Relaxed structures from a DFT study of interstitial H near the interface of amorphous SiO2 on amorphous InGaZnO4 (model 2)

They can include metastable forms and reference structures, such as a clean host or a free molecule. Learned potentials proposed many of the starting structures, and made any amorphous part.

A periodic cell (Ga40HIn40O300Si70Zn40, net moment 1 μB), relaxed in HSE06:
491
Lattice="11 11 0 -11 11 0 0 0 26.7144" pbc="T T T"
In -2.667 5.684 0.047
In -0.009 9.046 0.081
O -7.472 9.059 0.138
O 3.528 9.068 0.123
O -4.052 12.417 0.137
O 6.948 12.4 0.126
In -2.64 16.701 0.073
In -0.005 20.039 0.075
Zn 9.011 12.143 0.205
Zn -1.992 12.154 0.211
O -3.78 3.892 0.526
Zn -0.298 3.511 0.62
Zn -0.289 14.511 0.625
O -3.776 14.912 0.553
O -4.28 6.87 0.739
O 6.73 6.875 0.74
O -4.181 9.444 0.909
O 6.809 9.438 0.914
Zn -5.123 11.106 0.942
Zn 5.873 11.101 0.94
O 9.747 10.55 0.982
O -1.256 10.561 0.988
Ga -8.458 10.534 1.107
Ga 2.543 10.537 1.103
Zn 2.682 7.578 1.227
Zn 2.677 18.573 1.233
O -1.227 18.848 1.337
O -1.218 7.873 1.361
O -1.508 2.391 1.744
Zn 2.333 2.582 1.734
O 3.986 6.275 1.717
Zn 2.337 13.578 1.733
O 3.979 17.262 1.708
O 1.468 9.182 1.809
O -6.77 11.028 1.8
O 4.229 11.027 1.802
O -1.502 13.399 1.754
O 1.455 20.183 1.809
O 0.977 4.077 2.028
O 0.984 15.076 2.035
O -1.949 5.333 2.052
O -1.936 16.329 2.075
O -9.366 11.865 2.154
O 1.633 11.865 2.153
Zn -0.277 6.543 2.335
In -2.492 9.246 2.278
In 8.51 9.235 2.264
Zn -0.279 17.546 2.346
Zn -0.444 0.753 2.43
Zn -0.444 11.757 2.434
In -3.099 3.429 2.593
In -5.259 6.657 2.595
In 5.752 6.663 2.599
In -3.095 14.431 2.61
O 1.509 6.84 2.938
O 1.507 17.841 2.938
O -7.49 14.358 2.979
O 3.516 14.353 2.974
In 2.87 5.281 3.209
In 2.864 16.273 3.202
O -4.396 13.033 3.402
O 6.605 13.025 3.39
O -3.529 7.647 3.452
O 7.48 7.648 3.455
Ga -6.44 10.277 3.481
Ga 4.559 10.277 3.482
O -2.074 10.832 3.541
O 8.93 10.818 3.531
O -4.235 5.076 3.643
Ga 1.642 8.596 3.635
Ga 1.632 19.596 3.636
O -7.471 8.773 3.72
O 3.537 8.772 3.734
O -4.232 16.082 3.652
In 0.094 3.631 3.839
Ga -2.501 5.989 3.799
O -4.642 10.208 3.77
O 6.355 10.201 3.778
In 0.088 14.633 3.842
Ga -2.496 16.988 3.82
Zn -6.198 13.414 4.026
Zn 4.806 13.414 4.026
O 0.156 1.652 4.225
O 0.159 12.655 4.229
Zn -9.09 11.83 4.267
Zn 1.912 11.83 4.264
O -1.843 4.056 4.37
O 4.454 6.277 4.428
O -0.918 6.698 4.402
Ga -3.643 11.68 4.438
Ga 7.364 11.672 4.419
O -1.842 15.059 4.394
O 4.452 17.276 4.412
O -0.915 17.703 4.42
O -7.142 11.636 4.511
O 3.86 11.636 4.513
O 0.924 10.015 4.612
O 0.919 21.016 4.616
O 1.553 4.663 5.086
Zn -4.116 8.692 5.114
Zn 6.891 8.69 5.121
Zn -0.917 11.116 5.145
Zn 10.089 11.103 5.142
O 1.547 15.664 5.092
Ga -5.255 16.159 5.336
Ga 5.742 16.154 5.33
Ga -7.285 7.731 5.446
Ga 3.721 7.731 5.466
O 1.791 7.79 5.543
O 1.784 18.79 5.542
O 8.623 12.343 5.641
O -6.432 14.675 5.597
O 4.564 14.679 5.586
O -2.378 12.357 5.659
O -5.972 9.021 5.961
O 5.035 9.02 5.981
Ga 2.773 3.637 6.142
In 0.252 6.363 6.107
O -4.36 6.721 6.14
O 6.648 6.739 6.141
O -2.691 9.57 6.102
O 8.323 9.568 6.103
Ga 2.776 14.646 6.141
In 0.244 17.348 6.133
O -4.834 11.969 6.255
O 6.173 11.967 6.261
O -8.651 12.831 6.277
O 2.346 12.842 6.273
In -1.977 3.244 6.381
O -3.949 4.22 6.404
In -1.977 14.258 6.416
O -3.95 15.238 6.41
Ga 1.098 9.499 6.46
In -6.688 11.072 6.526
In 4.319 11.068 6.523
Ga 1.1 20.489 6.463
O 0 10.99 6.908
O 0.001 21.981 6.918
O 3.959 6.7 7.045
O 3.953 17.696 7.014
O -1.44 5.309 7.076
O -1.45 16.317 7.111
Ga -3.254 5.786 7.317
O -8.301 9.896 7.269
O 2.7 9.893 7.266
Zn -3.145 11.39 7.294
Zn 7.868 11.387 7.284
Zn -4.85 13.705 7.268
Zn 6.179 13.686 7.289
Ga -3.256 16.807 7.325
Ga 0.886 1.502 7.408
O -0.131 3.022 7.373
O -0.128 8.343 7.439
Ga 0.881 12.509 7.396
O -0.138 14.03 7.425
O -0.12 19.329 7.447
Zn -5.451 7.747 7.487
Zn 5.56 7.75 7.505
Ga -1.956 8.837 7.577
Ga -1.938 19.844 7.579
O 2.808 4.132 7.899
O 2.822 15.13 7.903
O -2.973 13.284 8.135
O 8.071 13.276 8.129
O 1.056 6.112 8.166
O 1.064 17.098 8.181
O -2.769 7.378 8.331
Ga 2.955 5.967 8.367
Ga 2.973 16.972 8.356
O -2.771 18.408 8.358
Zn -0.058 4.534 8.59
O -6.601 11.636 8.601
O 4.405 11.624 8.597
Zn 0.01 15.498 8.703
O -2.646 10.107 8.784
O 8.383 10.126 8.782
Zn -7.682 13.522 8.883
Zn 3.327 13.498 8.857
O -5.58 8.775 9.029
O -5.597 14.092 9.007
O 5.422 14.057 9.022
O -3.789 5.239 9.067
O 5.431 8.75 9.068
O 1.641 12.444 9.073
O -9.363 12.473 9.089
O -3.844 16.299 9.062
Ga 0.65 7.834 9.223
In -7.462 9.719 9.177
In 3.552 9.709 9.173
Ga 0.654 18.806 9.231
O 2.569 18.74 9.55
O 2.557 7.761 9.554
Ga -2.38 2.706 9.807
O 4.139 5.765 9.824
Ga -2.281 6.191 9.807
Ga -2.431 13.706 9.815
O 4.232 16.806 9.753
Ga -2.309 17.193 9.826
Ga -5.361 15.676 9.919
Ga 5.665 15.652 9.907
Zn -1.207 10.559 10.035
Zn 9.838 10.57 10.023
O 0.495 20.556 10.037
O -1.486 4.393 10.123
O 0.473 9.578 10.051
O -1.04 1.505 10.209
O -0.676 7.085 10.235
O -1.09 12.496 10.16
O -1.576 15.394 10.171
In -4.01 8.977 10.318
In 7.053 8.977 10.291
O -0.672 18.053 10.255
In -5.701 12.381 10.397
In 5.259 12.356 10.428
Ga 0.64 12.954 10.494
Ga 0.695 1.979 10.556
O 0.942 14.802 10.739
O 3.678 13.672 10.834
O 1.052 3.774 10.926
O -7.293 13.641 10.858
Ga 3.671 7.077 11.148
O -7.555 10.517 11.074
O 3.476 10.573 11.058
O -3.662 13.17 11.117
O 7.375 13.178 11.103
Ga 3.725 18.077 11.106
O -3.115 7.152 11.16
O -3.12 18.15 11.195
O -4.928 10.67 11.291
O 6.104 10.652 11.292
O -2.315 9.748 11.537
O 8.729 9.731 11.518
Ga 2.601 14.895 11.586
Ga 2.753 3.893 11.699
In 1.553 10.11 11.737
O -5.072 15.772 11.747
O 5.939 15.765 11.748
O -5.689 7.904 11.825
In -9.459 10.057 11.756
Zn -0.415 4.676 11.921
O 5.271 7.864 11.883
Zn -0.498 15.639 11.933
O 0.937 1.073 12.125
O 0.861 12.082 12.078
In -1.351 7.967 12.244
O 3.06 16.618 12.171
O 2.983 5.673 12.26
O 2.682 8.264 12.287
In -1.308 18.928 12.263
O 2.697 19.19 12.31
In -3.403 11.408 12.448
In 7.667 11.416 12.391
In -4.27 6.46 12.748
In 4.375 9.64 12.741
Zn -4.091 14.41 12.686
Zn 6.957 14.388 12.686
O -0.246 6.317 12.836
In -6.646 9.619 12.769
In -4.325 17.446 12.772
O -0.171 17.269 12.858
Zn 1.624 17.753 13.074
Zn 1.443 7.042 13.186
O 0.278 9.057 13.295
O 2.42 14.433 13.344
O 0.241 20.106 13.273
O 6.188 12.794 13.449
O 2.645 3.404 13.472
O -2.88 4.729 13.53
O -4.81 12.85 13.508
O -0.634 3.451 13.637
O -0.702 14.425 13.623
O -2.929 15.737 13.584
O -2.848 7.63 13.839
O -8.577 10.429 13.818
O 2.39 10.505 13.787
In 4.224 15.444 13.834
O -2.822 18.576 13.837
In 0.979 2.1 13.895
O -2.088 11.675 13.9
O 8.946 11.663 13.877
In 0.928 13.066 13.886
O -5.431 10.486 14.166
O 5.514 10.464 14.203
In 3.471 5.089 14.28
O -5.637 6.28 14.334
O 5.279 6.225 14.419
Si 1.103 9.85 14.477
Si 1.091 20.828 14.473
Si -1.808 4.086 14.588
Si -1.834 15.081 14.607
Si 5.585 11.983 14.731
Si -5.391 11.989 14.758
O 0.125 11.047 15.005
O -10.845 11.053 15.023
O 2.17 6.503 15.08
Si -1.511 10.958 15.187
Si 9.515 10.954 15.17
O -6.837 12.537 15.249
O 4.145 12.597 15.183
O 2.043 17.399 15.271
O -2.694 3.014 15.43
Si -2.898 8.114 15.381
O -2.054 9.475 15.43
O 8.998 9.452 15.396
Si -2.837 19.088 15.368
O -7.076 8.135 15.504
O -2.698 14.044 15.504
O 4.019 8.235 15.622
H 1.304 16.863 15.588
O 1.65 2.458 15.743
Si -5.734 7.218 15.65
Si 5.294 7.244 15.712
O 1.427 8.909 15.741
O 1.62 13.436 15.727
O 1.365 19.87 15.746
O -1.148 5.009 15.768
O -4.473 8.193 15.798
O 6.594 8.157 15.79
O -1.092 16.004 15.764
Si 2.513 7.768 16.048
O -4.403 12.129 16.05
O 6.573 12.144 16.017
Si -7.827 13.418 16.146
Si 3.141 13.42 16.143
Si 2.472 18.78 16.112
O 3.885 3.991 16.17
O 3.83 14.964 16.191
O -2.25 7.182 16.508
O -1.818 11.785 16.529
O 9.155 11.768 16.508
Si -3.03 12.841 16.524
Si 7.956 12.842 16.479
O -2.193 18.169 16.512
O -5.935 6.214 16.897
O 5.09 6.233 16.961
Si -1.639 5.819 17.086
Si -1.591 16.808 17.095
Si 4.663 4.754 17.433
Si 4.611 15.752 17.405
O 2.533 7.506 17.625
O 3.159 12.887 17.657
O -7.814 12.958 17.681
O 2.58 18.599 17.683
O -5.051 14.922 17.842
O -2.759 5.019 17.925
O 5.885 14.923 17.875
O -3.071 13.377 18.045
O 7.905 13.395 17.991
O -2.686 16.001 17.953
O -0.407 17.2 18.131
O -0.483 6.199 18.153
O 0.777 0.782 18.418
O 0.746 11.765 18.423
Si -3.637 3.811 18.517
Si -3.596 14.808 18.54
O 3.613 15.896 18.645
O 3.664 4.825 18.669
Si 2.025 12.742 18.786
Si -8.963 12.781 18.793
Si 2.563 7.91 19.188
O 1.405 3.191 19.259
O -1.133 9.77 19.267
O 1.422 14.167 19.255
Si 2.596 18.95 19.263
O -1.092 20.775 19.252
O 2.975 9.446 19.44
O -7.982 9.477 19.524
Si -0.143 11.04 19.577
Si 10.878 11.06 19.569
Si -0.163 6.55 19.707
Si -0.128 17.554 19.703
O 1.12 7.52 19.769
O 1.14 18.541 19.797
O 3.64 7.044 20.005
O -8.089 12.106 19.981
O 2.894 12.062 19.974
O -3.654 3.834 20.125
O -3.662 14.865 20.142
O 3.653 18.058 20.068
Si 3.794 5.457 20.162
Si 3.797 16.461 20.155
O -1.07 1.136 20.34
O -1.314 7.429 20.448
O -1.073 12.127 20.359
O -1.302 18.427 20.413
O 0.113 5.144 20.483
Si 2.56 10.585 20.523
O 0.14 16.142 20.465
Si -1.711 8.99 20.611
O 0.963 10.496 20.64
Si -8.426 10.644 20.564
Si 1.269 14.983 20.644
Si -1.69 19.993 20.587
Si 1.251 3.998 20.653
O -10.022 10.541 20.651
O 5.255 16.231 20.723
O 5.242 5.254 20.77
O 7.72 9.055 20.944
O 2.639 4.753 21.029
O -3.3 9.054 20.97
O 2.656 15.735 21.026
Si 6.488 15.435 21.36
Si -4.518 15.452 21.386
O 0.98 2.879 21.785
O -1.179 9.978 21.84
O 9.835 9.981 21.819
Si -1.601 11.588 21.8
Si 9.406 11.591 21.782
O 0.979 13.875 21.781
O -3.219 11.537 21.911
O 7.788 11.536 21.886
O 3.213 10.439 21.962
O -7.796 10.537 22.014
O -3.645 5.463 22.219
Si -3.747 10.012 22.232
Si 7.268 10.009 22.209
O -3.649 16.472 22.248
O -5.339 9.89 22.315
O 5.679 9.876 22.297
O -5.129 14.246 22.262
O 5.864 14.247 22.25
O -0.953 1.516 22.931
O -0.957 12.522 22.941
Si -6.574 10.622 23.039
Si 4.422 10.594 22.996
Si 0.461 2.274 23.18
Si 0.462 13.274 23.18
O 4.864 12.099 23.35
O -1.383 4.992 23.398
O -2.198 7.395 23.365
O -6.092 12.106 23.426
O -1.379 15.992 23.406
O -2.183 18.4 23.367
Si -2.749 5.87 23.496
Si -2.739 16.878 23.515
Si -5.684 13.641 23.631
Si 5.296 13.621 23.602
O -3.151 9.719 23.72
O 7.866 9.726 23.697
O -9.616 12.233 24.028
O 1.381 12.229 24.026
O 0.461 3.489 24.225
O -7.043 14.371 24.183
O 3.946 14.354 24.172
O 0.472 14.49 24.224
O 0.932 6.009 24.292
O 0.938 17.01 24.289
Si -2.128 8.646 24.391
O -7.076 9.907 24.38
O 3.933 9.902 24.356
Si -2.121 19.657 24.385
Si -0.233 4.901 24.5
Si -0.224 15.9 24.504
O 6.443 13.791 24.743
O 3.212 7.358 24.79
O -4.537 13.842 24.765
O 3.22 18.356 24.795
O -3.479 5.608 24.881
O -0.696 9.147 24.858
O -3.455 16.63 24.908
O -0.687 20.153 24.852
Si 2.056 6.387 25.39
Si -6.987 8.652 25.377
Si 4.011 8.654 25.364
Si 2.063 17.384 25.39
O -5.411 8.3 25.473
O 5.585 8.291 25.469
Si 1.209 1.286 25.654
Si 3.461 3.536 25.71
Si 1.203 12.284 25.652
Si 3.458 14.527 25.7
O -2.831 8.141 25.792
O 8.166 8.173 25.785
O 2.77 4.979 25.905
O 2.773 15.972 25.897
O -0.794 4.908 26.04
O -0.78 15.908 26.046
O -0.212 1.839 26.186
O 2.371 2.391 26.246
O -0.216 12.842 26.185
O 2.366 13.387 26.244
O -9.451 10.833 26.263
O 1.539 10.832 26.263
Si -4.651 13.884 26.384
Si 6.344 13.86 26.362
Si 6.753 8.218 26.549
O 1.315 7.158 26.596
Si -4.245 8.217 26.555
O 1.318 18.154 26.593
O -6.251 14.175 26.666
O 4.747 14.161 26.653

A periodic cell (Ga40HIn40O300Si70Zn40, charge -1), relaxed in HSE06:
491
Lattice="11 11 0 -11 11 0 0 0 26.7144" pbc="T T T"
In -2.661 5.695 0.063
In -0.002 9.047 0.081
O 3.523 9.065 0.082
O -4.054 12.422 0.147
O 6.952 12.413 0.127
In -2.636 16.71 0.077
In -0.013 20.046 0.071
O -7.473 9.055 0.152
Zn 9.007 12.146 0.217
Zn -1.989 12.159 0.203
O -3.785 3.906 0.543
Zn -0.298 3.509 0.633
Zn -0.284 14.516 0.629
O -3.785 14.919 0.558
O -4.289 6.874 0.735
O 6.72 6.881 0.728
O 6.811 9.444 0.907
O -4.177 9.451 0.906
Zn 5.885 11.11 0.936
O -1.252 10.565 0.977
O 9.742 10.551 0.988
Zn -5.12 11.112 0.959
Ga -8.462 10.532 1.123
Ga 2.555 10.53 1.069
Zn 2.697 7.572 1.208
Zn 2.668 18.567 1.238
O -1.238 18.846 1.319
O -1.212 7.879 1.365
O -1.511 2.39 1.75
O 3.995 6.272 1.713
O -1.503 13.399 1.739
Zn 2.346 13.581 1.724
O 3.977 17.254 1.693
Zn 2.324 2.575 1.763
O 1.485 9.178 1.785
O -6.772 11.037 1.805
O 4.237 11.005 1.78
O 1.444 20.183 1.811
O 0.974 4.072 2.039
O 0.987 15.063 2.042
O -1.942 5.337 2.057
O 1.641 11.861 2.11
O -1.932 16.333 2.062
O -9.368 11.857 2.173
Zn -0.276 6.544 2.34
In 8.509 9.235 2.271
In -2.488 9.261 2.275
Zn -0.272 17.556 2.334
Zn -0.444 0.752 2.446
Zn -0.447 11.765 2.425
In -3.092 3.435 2.605
In -5.261 6.656 2.587
In 5.76 6.663 2.599
In -3.083 14.436 2.612
O 1.517 6.834 2.918
O 3.543 14.353 2.945
O 1.517 17.845 2.929
O -7.483 14.362 2.981
In 2.884 5.286 3.214
In 2.869 16.267 3.196
O -3.522 7.656 3.432
O -4.385 13.049 3.42
O 6.615 13.02 3.383
O 7.484 7.65 3.45
Ga -6.43 10.295 3.49
Ga 4.577 10.262 3.466
O 8.941 10.818 3.54
O -2.074 10.86 3.529
O -4.226 5.083 3.64
Ga 1.659 8.583 3.609
Ga 1.636 19.604 3.638
O -7.462 8.788 3.702
O 3.552 8.758 3.708
O -4.219 16.089 3.658
Ga -2.5 6.001 3.803
O -4.628 10.235 3.763
O 6.373 10.2 3.761
Ga -2.484 16.987 3.814
In 0.095 3.642 3.858
In 0.115 14.614 3.871
Zn -6.187 13.435 4.037
Zn 4.819 13.412 4.011
O 0.152 1.662 4.23
Zn 1.929 11.78 4.183
O 0.191 12.627 4.213
Zn -9.085 11.848 4.302
O -1.846 4.06 4.38
O 4.472 6.286 4.424
O -0.908 6.695 4.397
Ga 7.367 11.672 4.425
O -1.822 15.066 4.373
O 4.47 17.287 4.388
O -0.907 17.739 4.378
O 3.867 11.631 4.467
O -7.124 11.651 4.527
Ga -3.637 11.703 4.471
O 0.941 9.995 4.578
O 0.925 21.03 4.616
O 1.56 4.678 5.085
Zn -4.083 8.709 5.093
Zn 6.891 8.69 5.124
Zn -0.931 11.093 5.134
O 1.6 15.649 5.052
Zn 10.088 11.113 5.157
Ga 5.752 16.173 5.33
Ga -7.262 7.751 5.416
Ga -5.238 16.177 5.354
Ga 3.735 7.741 5.459
O 1.803 7.779 5.528
O 1.806 18.808 5.524
O -6.428 14.699 5.59
O 4.583 14.689 5.57
O 8.616 12.345 5.652
O -2.352 12.382 5.68
O -5.945 9.042 5.93
O 5.032 9.043 5.964
Ga 2.784 3.657 6.143
In 0.253 6.361 6.114
O -4.317 6.741 6.106
O -2.637 9.569 6.054
O 8.313 9.57 6.11
Ga 2.807 14.627 6.107
In 0.211 17.419 6.114
O 6.663 6.759 6.16
O -4.794 11.99 6.28
O 6.156 11.989 6.258
O 2.459 12.805 6.283
O -8.666 12.858 6.254
In -1.991 3.249 6.395
O -3.959 4.232 6.418
Ga 1.111 9.462 6.429
In -1.953 14.302 6.429
O -3.943 15.262 6.424
In -6.644 11.077 6.533
In 4.282 11.124 6.513
Ga 1.109 20.513 6.464
O 0.006 10.944 6.865
O -10.983 11.003 6.918
O 3.969 6.708 7.034
O -1.44 16.343 7.029
O 4.031 17.695 6.957
O -1.435 5.319 7.074
O -8.278 9.906 7.248
O 2.701 9.893 7.246
O -0.012 14.001 7.183
Ga -3.24 5.807 7.309
Zn 7.841 11.389 7.292
Zn -3.085 11.466 7.341
Ga 0.935 12.432 7.318
Zn -4.801 13.732 7.308
Zn 6.17 13.697 7.328
Ga 0.89 1.528 7.409
O -0.14 3.038 7.379
O -0.124 8.325 7.425
Ga -3.22 16.839 7.356
O -0.133 19.351 7.42
Zn -5.402 7.785 7.46
Zn 5.562 7.775 7.496
Ga -1.95 8.853 7.559
Ga -1.959 19.838 7.593
O 2.82 4.148 7.898
O 2.775 15.155 7.879
O 8.051 13.286 8.139
O 1.142 17.186 8.073
O 1.064 6.108 8.164
O -2.916 13.37 8.182
O -2.778 7.404 8.329
Ga 3.038 17.062 8.319
Ga 2.967 5.985 8.366
Zn 0.657 15.316 8.41
O -2.751 18.404 8.41
Zn -0.056 4.541 8.612
O 4.417 11.633 8.604
O -6.597 11.66 8.596
O -2.633 10.134 8.751
O 8.374 10.139 8.779
Zn -7.667 13.548 8.891
Zn 3.291 13.492 8.896
O -3.759 5.234 9.046
O -5.572 8.824 8.99
O 1.654 12.33 9.004
O -5.596 14.111 9.02
O 5.432 8.754 9.067
O -9.348 12.497 9.081
O 5.363 14.076 9.053
O -3.772 16.257 9.08
Ga 0.649 7.832 9.218
In -7.469 9.749 9.171
In 3.558 9.722 9.159
Ga 0.647 18.804 9.218
O 2.56 7.767 9.536
O 2.587 18.761 9.514
O 4.307 16.873 9.684
Ga -2.374 2.698 9.817
O 4.17 5.788 9.809
Ga -2.279 6.193 9.808
Ga -2.428 13.772 9.914
Ga -5.327 15.698 9.923
Ga 5.691 15.681 9.901
Ga -2.249 17.11 9.937
Zn -1.217 10.577 10.04
Zn 9.839 10.569 10.014
O 0.509 20.57 9.995
O -1.482 4.387 10.135
O 0.447 9.556 10.059
O -1.102 12.508 10.11
O -1.02 1.505 10.183
O -0.669 7.063 10.225
O 1.028 14.755 10.204
In -4.031 8.976 10.319
In 7.059 8.954 10.292
O -0.647 18.057 10.268
In -5.703 12.383 10.405
Ga 0.641 12.943 10.404
In 5.208 12.359 10.472
Ga 0.709 1.985 10.556
O -1.752 15.38 10.605
O 1.06 3.781 10.932
O -7.303 13.633 10.871
O 3.593 13.657 10.913
O 3.48 10.584 11.048
Ga 3.679 7.082 11.143
O -7.58 10.518 11.069
O -3.709 13.134 11.145
O 7.386 13.164 11.107
Ga 3.709 18.1 11.067
O -3.106 7.164 11.16
O -3.125 18.149 11.224
O -4.961 10.653 11.293
O 6.098 10.653 11.287
O 8.73 9.737 11.505
O -2.336 9.754 11.513
Ga 2.426 14.948 11.455
Ga 2.761 3.899 11.712
In 1.553 10.116 11.726
O 6.027 15.79 11.716
O -5.698 7.905 11.799
In -9.483 10.042 11.751
O -5.102 15.779 11.753
Zn -0.407 4.683 11.934
O 5.269 7.871 11.88
O 0.816 12.056 12.003
O 2.955 16.643 11.983
O 0.936 1.073 12.122
In -1.345 7.993 12.236
Zn -0.515 15.571 12.178
O 2.979 5.682 12.255
O 2.678 8.273 12.265
In -1.337 18.947 12.299
O 2.669 19.182 12.308
In 7.658 11.393 12.414
In -3.448 11.388 12.467
In 4.384 9.649 12.731
Zn -4.146 14.403 12.697
Zn 7.012 14.396 12.666
O -0.246 6.336 12.832
In -4.246 6.488 12.759
In -6.686 9.593 12.767
O 1.222 14.81 12.792
In -4.341 17.449 12.806
O -0.258 17.325 12.954
Zn 1.582 17.662 13.019
Zn 1.436 7.077 13.183
O 0.268 9.084 13.311
O 0.218 20.156 13.264
O 2.65 3.42 13.488
O 6.257 12.806 13.47
O -0.613 3.434 13.64
O -2.847 4.726 13.56
O -4.788 12.82 13.578
In 4.249 15.378 13.675
O -2.823 7.697 13.85
O -8.58 10.441 13.82
O 2.399 10.495 13.774
In 0.638 13.111 13.789
O -1.145 14.238 13.753
O -3.193 15.779 13.78
In 0.999 2.079 13.899
O -2.12 11.556 13.915
O 8.939 11.565 13.919
O -2.871 18.625 13.875
O -5.47 10.452 14.158
O 5.586 10.459 14.16
In 3.448 5.123 14.291
O -5.539 6.262 14.347
O 5.213 6.302 14.432
Si 1.101 9.889 14.48
Si 1.1 20.814 14.475
Si -1.775 4.069 14.608
Si 5.639 11.969 14.729
Si -5.415 11.935 14.788
Si -2.118 15.036 14.752
O 0.119 11.095 15.017
O 2.151 6.55 15.084
O -10.828 11.025 15.074
Si -1.521 10.946 15.237
Si 9.534 10.899 15.223
O 4.19 12.527 15.174
O -6.847 12.534 15.263
O 1.772 13.672 15.336
O 2.086 17.345 15.261
Si -2.879 8.117 15.413
Si -2.869 19.077 15.423
O -2.648 2.994 15.46
O -7.044 8.094 15.487
O 9.042 9.395 15.511
O -2.001 9.456 15.57
H 1.393 16.761 15.586
Si -5.689 7.193 15.65
Si 5.263 7.285 15.747
O 3.991 8.283 15.699
O -3.023 14.074 15.69
O 1.395 19.819 15.712
O 1.647 2.461 15.751
O -1.091 4.98 15.787
O -4.452 8.206 15.83
O 6.561 8.2 15.839
O 1.405 8.957 15.761
O -1.23 15.907 15.838
O 6.611 12.12 16.03
Si 3.17 13.448 16.017
Si 2.478 7.806 16.072
O -4.463 11.96 16.12
Si 2.502 18.728 16.085
O 3.877 4.003 16.177
Si -7.83 13.428 16.152
O 3.926 14.901 16.266
O -2.267 7.115 16.501
O 9.182 11.742 16.547
O -1.842 11.85 16.53
Si 7.989 12.82 16.504
Si -3.16 12.772 16.62
O -2.308 18.091 16.561
O -5.895 6.204 16.913
O 5.082 6.241 16.977
Si -1.596 5.794 17.096
Si -1.665 16.753 17.154
Si 4.647 4.765 17.447
Si 4.664 15.74 17.428
O 2.926 12.809 17.471
O 2.465 7.512 17.646
O -7.814 12.975 17.691
O 2.605 18.576 17.667
O -5.09 14.92 17.895
O 5.944 14.949 17.945
O -2.662 4.971 17.979
O 7.924 13.366 18.021
O -2.694 15.92 18.071
O -0.451 17.184 18.141
O -0.449 6.234 18.155
O -3.2 13.263 18.16
O 0.78 0.781 18.416
O 0.626 11.776 18.405
Si -3.581 3.791 18.559
Si -3.648 14.741 18.608
O 3.633 4.849 18.674
Si 1.924 12.744 18.701
O 3.643 15.879 18.657
Si -8.96 12.777 18.799
Si 2.533 7.923 19.205
O 1.372 14.18 19.208
Si 2.602 18.924 19.244
O -1.101 20.775 19.249
O 1.406 3.181 19.279
O -1.17 9.757 19.292
O 2.946 9.461 19.44
O -7.974 9.452 19.518
Si -0.203 11.045 19.591
Si 10.879 11.053 19.56
Si -0.168 6.554 19.722
Si -0.137 17.548 19.7
O 1.105 7.534 19.827
O 1.134 18.533 19.761
O 2.854 12.087 19.858
O 3.626 7.066 20.009
O -8.088 12.084 19.979
O 3.636 18.033 20.085
O -3.612 3.82 20.17
Si 3.776 5.477 20.165
O -3.711 14.809 20.209
Si 3.802 16.437 20.164
O -1.056 1.134 20.342
O -1.137 12.122 20.377
O -1.298 18.429 20.424
O 0.1 5.138 20.484
O -1.335 7.416 20.464
Si 2.538 10.637 20.482
O 0.14 16.144 20.474
Si -1.735 8.975 20.637
O -10.022 10.516 20.635
O 0.943 10.544 20.636
Si -8.426 10.618 20.553
Si 1.256 14.968 20.619
Si -1.69 19.993 20.586
Si 1.246 4 20.664
O 5.225 5.274 20.775
O 5.256 16.21 20.751
O 7.719 9.057 20.936
O 2.625 4.77 21.038
O -3.322 9.039 21.005
O 2.653 15.692 21.015
Si 6.496 15.418 21.378
Si -4.56 15.456 21.418
O 0.955 13.846 21.745
O 0.985 2.884 21.802
O 9.834 9.979 21.82
Si -1.633 11.581 21.826
Si 9.412 11.589 21.78
O -1.195 9.973 21.858
O 3.223 10.557 21.912
O 7.793 11.54 21.875
O -7.808 10.514 22.011
O -3.249 11.525 21.95
O -3.659 5.456 22.247
Si 7.262 10.016 22.195
O 5.67 9.895 22.263
Si -3.769 9.997 22.265
O 5.875 14.216 22.255
O -5.197 14.269 22.295
O -3.678 16.476 22.268
O -5.359 9.87 22.35
O -0.949 1.51 22.934
Si -6.6 10.613 23.05
Si 4.416 10.608 22.973
O -0.973 12.519 22.954
Si 0.462 2.269 23.192
Si 0.453 13.271 23.16
O -1.386 4.986 23.409
O -2.198 7.39 23.373
O -6.12 12.099 23.428
O 4.887 12.083 23.415
O -1.388 15.997 23.401
O -2.191 18.403 23.363
Si -2.751 5.865 23.512
Si -2.747 16.883 23.52
Si 5.309 13.617 23.619
O -3.162 9.708 23.746
O 7.851 9.728 23.685
Si -5.722 13.634 23.656
O -9.617 12.228 24.042
O 1.377 12.232 24.008
O 0.454 3.479 24.241
O -7.081 14.353 24.214
O 3.955 14.359 24.167
O 0.476 14.499 24.189
O 0.935 5.995 24.291
O 3.893 9.849 24.282
O 0.933 17.016 24.285
Si -2.128 8.637 24.402
O -7.108 9.91 24.395
Si -2.128 19.665 24.377
Si -0.235 4.894 24.51
Si -0.227 15.901 24.493
O 3.231 7.316 24.786
O -4.565 13.835 24.779
O 6.456 13.816 24.754
O 3.221 18.355 24.804
O -0.696 20.167 24.844
O -3.474 5.61 24.9
O -0.694 9.14 24.859
O -3.455 16.634 24.917
Si 4.01 8.637 25.329
Si 2.057 6.372 25.392
O 5.592 8.313 25.448
Si -6.994 8.654 25.389
Si 2.056 17.385 25.389
O -5.412 8.317 25.472
Si 1.201 12.287 25.636
Si 1.2 1.278 25.669
Si 3.443 3.524 25.743
Si 3.459 14.529 25.693
O -2.828 8.133 25.803
O 8.163 8.181 25.777
O 2.75 4.965 25.934
O 2.766 15.97 25.89
O -0.791 4.909 26.05
O -0.778 15.9 26.036
O -0.221 1.834 26.192
O 1.54 10.831 26.237
O -0.215 12.85 26.168
O 2.369 13.385 26.226
O 2.358 2.377 26.274
O -9.461 10.824 26.275
Si -4.66 13.886 26.4
Si 6.347 13.875 26.372
Si 6.75 8.226 26.541
O 1.318 7.161 26.584
Si -4.248 8.223 26.556
O 1.311 18.155 26.591
O -6.262 14.171 26.69
O 4.745 14.166 26.65
